Relaxed structures: Fd-3m TiW(100) [bcc (100)] on P42/mnm MoO2(001)

5 cells of TiW(100) on 4 of MoO2(001), with [031] along [100]; the film is strained by −2.0% and −2.0% in the plane and +2.6% along its normal. The learned potential PET-MAD placed the film on the substrate, for up to three pairs of terminations. DFT then relaxed up to 6 Å on each side of the interface, with the rest of the substrate held and the rest of the film rigid, and the same atoms of each slab alone.

The interface (36 Mo, 72 O, 40 Ti and 40 W atoms), relaxed in r2SCAN+rVV10:
188
Lattice="9.8239 0 0 0 9.8239 0 0 0 38.4" pbc="T T F"
O 1.306 1.305 7.214
O 6.218 1.305 7.214
O 3.607 3.607 7.206
O 8.519 3.607 7.206
O 1.306 6.217 7.214
O 6.218 6.217 7.214
O 3.607 8.519 7.206
O 8.519 8.519 7.206
Mo 4.91 4.91 7.459
Mo 9.822 4.91 7.459
Mo 4.91 9.822 7.459
Mo 9.822 9.822 7.459
O 3.824 1.087 8.614
O 8.736 1.087 8.614
Mo 2.455 2.452 8.567
Mo 7.367 2.452 8.567
O 1.086 3.823 8.609
O 5.998 3.823 8.609
O 3.824 5.999 8.614
O 8.736 5.999 8.614
Mo 2.455 7.364 8.567
Mo 7.367 7.364 8.567
O 1.086 8.735 8.609
O 5.998 8.735 8.609
O 1.378 1.375 9.896
O 6.29 1.375 9.896
O 3.535 3.534 9.895
O 8.447 3.534 9.895
Mo 0 4.91 9.902
Mo 4.912 4.91 9.902
O 1.378 6.287 9.896
O 6.29 6.287 9.896
O 3.535 8.447 9.895
O 8.447 8.447 9.895
Mo 0 9.822 9.902
Mo 4.912 9.822 9.902
Mo 2.457 2.454 11.13
Mo 7.369 2.454 11.13
Mo 2.457 7.365 11.13
Mo 7.369 7.365 11.13
O 3.851 1.058 11.309
O 8.763 1.058 11.309
O 1.057 3.852 11.308
O 5.969 3.852 11.308
O 3.851 5.97 11.309
O 8.763 5.97 11.309
O 1.057 8.764 11.308
O 5.969 8.764 11.308
Mo 0 0 12.717
Mo 4.912 0 12.717
O 1.382 1.382 12.717
O 6.294 1.382 12.717
O 3.53 3.53 12.717
O 8.442 3.53 12.717
Mo 0 4.912 12.717
Mo 4.912 4.912 12.717
O 1.382 6.294 12.717
O 6.294 6.294 12.717
O 3.53 8.442 12.717
O 8.442 8.442 12.717
O 3.835 1.109 14.032
O 8.718 1.088 13.979
O 1.091 3.832 14.021
O 6.004 3.807 14.004
O 3.826 6.002 13.998
O 8.741 6.018 14.032
O 1.09 8.707 13.984
O 5.991 8.741 14.028
Mo 2.459 2.474 14.137
Mo 7.372 2.451 14.116
Mo 2.464 7.361 14.108
Mo 7.358 7.374 14.133
Mo 9.815 9.806 15.225
Mo 4.902 0.006 15.259
O 1.333 1.36 15.318
Mo 4.904 4.905 15.253
Mo 9.823 4.913 15.256
O 6.33 1.37 15.433
O 8.475 3.537 15.381
O 1.437 6.252 15.414
O 6.255 6.286 15.39
O 3.553 8.455 15.382
O 8.405 8.479 15.432
O 3.511 3.547 15.487
O 8.829 1.059 16.559
O 6.091 3.905 16.634
O 3.953 5.999 16.592
Mo 7.24 7.425 16.639
O 1.133 8.751 16.558
O 3.864 1.064 16.743
Mo 2.243 2.426 16.651
Mo 7.548 2.38 16.709
O 1.004 3.884 16.706
O 8.786 5.997 16.723
Mo 2.616 7.279 16.681
O 5.888 8.83 16.757
O 1.293 1.264 18.007
Mo 5.225 0.772 18.154
Mo 4.97 3.67 18.151
Mo 0.284 5.739 18.162
Mo 0.132 8.897 18.21
O 8.325 3.318 18.327
O 3.299 8.258 18.305
O 8.074 8.41 18.303
O 7.127 1.134 18.375
O 3.052 3.253 18.43
O 2.213 6.033 18.373
O 6.613 6.428 18.357
Ti 8.254 6.855 19.544
Ti 6.856 2.703 19.591
Ti 4.482 8.726 19.63
Ti 0.823 0.951 19.724
Ti 2.716 4.736 19.695
W 5.618 5.553 19.745
W 1.703 7.668 19.657
W 9.438 3.916 19.826
W 3.688 1.846 19.919
W 7.626 9.71 19.912
Ti 5.631 0.811 21.435
W 4.681 3.732 21.448
W 0.665 5.776 21.401
Ti 3.726 6.739 21.445
Ti 9.604 8.694 21.394
W 8.591 1.825 21.517
Ti 1.669 2.813 21.515
Ti 7.569 4.78 21.462
W 6.608 7.735 21.5
W 2.682 9.697 21.486
Ti 3.695 1.85 23.048
Ti 9.567 3.823 23.045
W 2.69 4.777 23.045
Ti 5.626 5.72 23.041
W 8.573 6.748 23.039
Ti 1.69 7.684 22.978
Ti 7.617 9.677 23.031
W 0.735 0.841 23.074
W 6.636 2.791 23.077
W 4.652 8.686 23.064
W 5.633 0.834 24.68
Ti 8.598 1.819 24.675
W 1.715 2.826 24.674
Ti 4.661 3.787 24.68
W 7.606 4.772 24.679
Ti 0.719 5.77 24.658
W 3.669 6.721 24.657
Ti 6.625 7.716 24.663
W 9.575 8.695 24.664
Ti 2.694 9.675 24.654
Ti 0.73 0.841 26.29
W 3.677 1.823 26.29
Ti 6.624 2.806 26.29
W 9.571 3.788 26.29
Ti 2.694 4.771 26.29
W 5.641 5.753 26.29
Ti 8.589 6.736 26.29
W 1.712 7.718 26.29
Ti 4.659 8.7 26.29
W 7.606 9.683 26.29
Ti 5.639 0.843 27.931
W 8.588 1.824 27.895
Ti 1.709 2.807 27.931
W 4.659 3.789 27.895
Ti 7.604 4.772 27.931
W 0.729 5.753 27.895
Ti 3.674 6.737 27.931
W 6.624 7.718 27.895
Ti 9.569 8.702 27.931
W 2.694 9.683 27.895
W 0.731 0.843 29.529
Ti 3.676 1.825 29.543
W 6.625 2.808 29.529
Ti 9.571 3.789 29.543
W 2.695 4.772 29.529
Ti 5.641 5.754 29.543
W 8.59 6.737 29.529
Ti 1.711 7.719 29.543
W 4.66 8.702 29.529
Ti 7.606 9.684 29.543
W 5.644 0.844 30.928
W 1.715 2.809 30.928
W 7.609 4.774 30.928
W 3.679 6.739 30.928
W 9.574 8.703 30.928
Ti 8.592 1.819 31.189
Ti 4.663 3.784 31.189
Ti 0.733 5.749 31.189
Ti 6.628 7.714 31.189
Ti 2.698 9.679 31.189

The strained slab of Fd-3m TiW(100) [bcc (100)] alone (40 Ti and 40 W atoms), relaxed in r2SCAN+rVV10:
80
Lattice="9.8239 0 0 0 9.8239 0 0 0 25.6" pbc="T T F"
Ti 0.754 0.829 7.151
Ti 6.648 2.794 7.15
Ti 2.719 4.758 7.15
Ti 8.612 6.722 7.15
Ti 4.683 8.688 7.15
W 3.701 1.811 7.385
W 9.596 3.775 7.385
W 5.666 5.74 7.385
W 1.737 7.705 7.386
W 7.63 9.67 7.386
Ti 5.666 0.828 8.734
Ti 1.736 2.793 8.734
Ti 7.63 4.758 8.734
Ti 3.701 6.723 8.734
Ti 9.595 8.687 8.733
W 8.613 1.811 8.769
W 4.683 3.775 8.77
W 0.754 5.74 8.77
W 6.648 7.705 8.77
W 2.719 9.67 8.77
W 0.753 0.828 10.366
Ti 3.701 1.811 10.351
W 6.648 2.793 10.366
Ti 9.595 3.775 10.351
W 2.718 4.758 10.366
Ti 5.666 5.74 10.351
W 8.613 6.723 10.366
Ti 1.736 7.705 10.351
W 4.683 8.688 10.366
Ti 7.631 9.67 10.351
W 5.665 0.828 12.014
Ti 8.613 1.811 12.006
W 1.736 2.793 12.014
Ti 4.683 3.776 12.006
W 7.63 4.758 12.014
Ti 0.753 5.74 12.006
W 3.701 6.723 12.014
Ti 6.648 7.705 12.006
W 9.595 8.688 12.014
Ti 2.718 9.67 12.006
Ti 0.753 0.829 13.609
W 3.7 1.811 13.609
Ti 6.647 2.793 13.609
W 9.595 3.776 13.609
Ti 2.718 4.758 13.609
W 5.665 5.741 13.609
Ti 8.612 6.723 13.609
W 1.735 7.705 13.609
Ti 4.683 8.688 13.609
W 7.63 9.67 13.609
W 8.612 1.812 15.214
W 4.682 3.776 15.214
W 0.753 5.741 15.214
W 6.647 7.706 15.214
W 2.718 9.671 15.214
Ti 5.663 0.83 15.251
Ti 1.733 2.795 15.251
Ti 7.628 4.76 15.251
Ti 3.698 6.724 15.251
Ti 9.592 8.689 15.251
W 0.754 0.83 16.849
W 6.649 2.795 16.849
W 2.719 4.76 16.849
W 8.613 6.725 16.849
W 4.684 8.69 16.849
Ti 3.7 1.812 16.862
Ti 9.594 3.777 16.862
Ti 5.665 5.742 16.862
Ti 1.735 7.707 16.862
Ti 7.629 9.671 16.862
W 5.668 0.832 18.247
W 1.738 2.796 18.247
W 7.632 4.761 18.247
W 3.703 6.726 18.247
W 9.597 8.691 18.247
Ti 8.616 1.807 18.509
Ti 4.686 3.772 18.509
Ti 0.757 5.737 18.509
Ti 6.651 7.702 18.509
Ti 2.722 9.666 18.509
